Relaxed structures: Fm-3m AgCl(100) on Fm-3m K2Pt(111)

5 cells of AgCl(100) on 3 of K2Pt(111), with [001] along [10-1]; the film is strained by +0.1% and −3.7% in the plane and +2.1% along its normal. The learned potential PET-MAD placed the film on the substrate, for up to three pairs of terminations. DFT then relaxed up to 6 Å on each side of the interface, with the rest of the substrate held and the rest of the film rigid, and the same atoms of each slab alone.

The interface (40 Ag, 40 Cl, 36 K and 18 Pt atoms), relaxed in r2SCAN+rVV10:
134
Lattice="5.2999 0 0 -2.65 13.7696 0 0 0 60.48" pbc="T T F"
K 0.008 0.014 6.926
K 2.658 4.604 6.926
K 0.008 9.194 6.926
Pt 2.655 1.543 8.084
Pt 0.005 6.133 8.084
Pt 2.655 10.723 8.084
K 0.01 3.073 9.163
K 2.66 7.663 9.163
K 0.01 12.253 9.163
K 2.65 1.532 11.316
K 0 6.122 11.316
K 2.65 10.712 11.316
Pt 0 3.06 12.384
Pt 2.65 7.65 12.384
Pt 0 12.24 12.384
K 0 0 13.466
K 2.65 4.59 13.466
K 0 9.18 13.466
K 0 3.06 15.63
K 2.65 7.65 15.63
K 0 12.24 15.63
Pt 0 0 16.711
Pt 2.65 4.59 16.711
Pt 0 9.18 16.711
K 2.65 1.53 17.793
K 0 6.12 17.793
K 2.65 10.71 17.793
K 0 0 19.957
K 2.65 4.59 19.957
K 0 9.18 19.957
Pt 2.65 1.53 21.039
Pt 0 6.12 21.039
Pt 2.65 10.71 21.039
K 0 3.06 22.121
K 2.65 7.65 22.121
K 0 12.24 22.121
K 2.65 1.53 24.284
K 0 6.12 24.284
K 2.65 10.71 24.284
Pt 0 3.06 25.366
Pt 2.65 7.65 25.366
Pt 0 12.24 25.366
K 2.653 4.592 26.378
K -0.003 9.23 26.5
K 2.651 13.729 26.485
K 2.64 7.692 28.516
K 0.01 3.337 28.632
K 0 12.235 29.104
Pt 2.658 4.764 29.564
Pt -0.006 0.403 29.666
Pt -0.014 9.111 29.757
K 0.003 6.06 31.152
K 2.673 2.058 31.278
K 2.635 9.199 31.66
Ag 2.69 12.797 31.761
Cl 2.661 6.084 32.727
Cl 0.058 3.26 32.921
Cl 0.067 8.719 33.624
Cl 2.697 0.239 33.823
Ag 0.089 11.339 33.796
Cl 2.744 11.423 33.786
Ag 0.034 0.898 33.86
Ag 1.592 4.574 34.495
Ag 3.095 7.48 34.686
Ag 0.692 8.477 36.211
Cl -0.318 5.878 36.338
Cl 2.703 3.096 36.443
Ag -2.059 11.69 36.539
Ag 2.707 0.259 36.565
Cl 0.075 0.566 36.551
Ag 0.023 3.239 36.556
Cl 0.55 11.337 36.632
Cl 3.242 8.973 36.7
Ag 2.269 5.955 36.878
Ag 0.416 0.403 39.375
Cl 3.066 0.403 39.375
Cl 0.416 3.157 39.375
Ag 3.066 3.157 39.375
Ag 0.416 5.911 39.375
Cl 3.066 5.911 39.375
Cl 0.416 8.665 39.375
Ag 3.066 8.665 39.375
Ag 0.416 11.419 39.375
Cl 3.066 11.419 39.375
Cl 0.416 0.403 42.183
Ag 3.066 0.403 42.183
Ag 0.416 3.157 42.183
Cl 3.066 3.157 42.183
Cl 0.416 5.911 42.183
Ag 3.066 5.911 42.183
Ag 0.416 8.665 42.183
Cl 3.066 8.665 42.183
Cl 0.416 11.419 42.183
Ag 3.066 11.419 42.183
Ag 0.416 0.403 44.992
Cl 3.066 0.403 44.992
Cl 0.416 3.157 44.992
Ag 3.066 3.157 44.992
Ag 0.416 5.911 44.992
Cl 3.066 5.911 44.992
Cl 0.416 8.665 44.992
Ag 3.066 8.665 44.992
Ag 0.416 11.419 44.992
Cl 3.066 11.419 44.992
Cl 0.416 0.403 47.801
Ag 3.066 0.403 47.801
Ag 0.416 3.157 47.801
Cl 3.066 3.157 47.801
Cl 0.416 5.911 47.801
Ag 3.066 5.911 47.801
Ag 0.416 8.665 47.801
Cl 3.066 8.665 47.801
Cl 0.416 11.419 47.801
Ag 3.066 11.419 47.801
Cl 3.088 0.422 50.558
Cl 0.438 3.176 50.558
Cl 3.088 5.93 50.558
Cl 0.438 8.684 50.558
Cl 3.088 11.438 50.558
Ag 0.436 0.417 50.728
Ag 3.086 3.171 50.728
Ag 0.436 5.925 50.728
Ag 3.086 8.679 50.728
Ag 0.436 11.433 50.728
Ag 3.079 0.422 53.283
Ag 0.43 3.176 53.283
Ag 3.079 5.93 53.283
Ag 0.43 8.684 53.283
Ag 3.08 11.438 53.283
Cl 0.431 0.427 53.546
Cl 3.081 3.181 53.546
Cl 0.431 5.935 53.546
Cl 3.081 8.689 53.546
Cl 0.431 11.443 53.546

The strained slab of Fm-3m AgCl(100) alone (40 Ag and 40 Cl atoms), relaxed in r2SCAN+rVV10:
80
Lattice="5.2999 0 0 -2.65 13.7696 0 0 0 33.6" pbc="T T F"
Cl 2.648 0.956 6.857
Cl 0.001 3.711 6.866
Cl 2.652 6.463 6.863
Cl -0.004 9.219 6.859
Cl 2.647 11.972 6.862
Ag -0.038 1.023 7.282
Ag 2.615 3.774 7.281
Ag -0.035 6.534 7.284
Ag 2.609 9.282 7.282
Ag -0.04 12.039 7.282
Ag 3.223 0.333 9.58
Ag 0.572 3.089 9.591
Ag 3.222 5.841 9.585
Ag 0.571 8.597 9.585
Ag -2.079 11.35 9.582
Cl 0.565 0.34 9.858
Cl 3.215 3.092 9.859
Cl 0.565 5.849 9.86
Cl 3.214 8.602 9.858
Cl 0.563 11.355 9.858
Ag 0.552 0.349 12.603
Cl 3.202 0.349 12.603
Cl 0.552 3.103 12.603
Ag 3.202 3.103 12.603
Ag 0.552 5.856 12.603
Cl 3.202 5.856 12.603
Cl 0.552 8.61 12.603
Ag 3.202 8.61 12.603
Cl -2.098 11.364 12.603
Ag 0.552 11.364 12.603
Cl 0.552 0.349 15.412
Ag 3.202 0.349 15.412
Ag 0.552 3.103 15.412
Cl 3.202 3.103 15.412
Cl 0.552 5.856 15.412
Ag 3.202 5.856 15.412
Ag 0.552 8.61 15.412
Cl 3.202 8.61 15.412
Ag -2.098 11.364 15.412
Cl 0.552 11.364 15.412
Ag 0.552 0.349 18.22
Cl 3.202 0.349 18.22
Cl 0.552 3.103 18.22
Ag 3.202 3.103 18.22
Ag 0.552 5.856 18.22
Cl 3.202 5.856 18.22
Cl 0.552 8.61 18.22
Ag 3.202 8.61 18.22
Cl -2.098 11.364 18.22
Ag 0.552 11.364 18.22
Cl 0.552 0.349 21.029
Ag 3.202 0.349 21.029
Ag 0.552 3.103 21.029
Cl 3.202 3.103 21.029
Cl 0.552 5.856 21.029
Ag 3.202 5.856 21.029
Ag 0.552 8.61 21.029
Cl 3.202 8.61 21.029
Ag -2.098 11.364 21.029
Cl 0.552 11.364 21.029
Cl 3.224 0.368 23.786
Cl 0.574 3.122 23.786
Cl 3.224 5.876 23.786
Cl 0.574 8.63 23.786
Cl -2.076 11.383 23.786
Ag 0.572 0.363 23.956
Ag 3.222 3.117 23.956
Ag 0.572 5.871 23.956
Ag 3.222 8.625 23.956
Ag 0.572 11.379 23.956
Ag 3.216 0.368 26.512
Ag 0.566 3.122 26.512
Ag 3.216 5.875 26.512
Ag 0.566 8.629 26.512
Ag -2.084 11.383 26.512
Cl 0.568 0.373 26.775
Cl 3.218 3.127 26.775
Cl 0.568 5.881 26.775
Cl 3.218 8.634 26.775
Cl 0.568 11.388 26.775
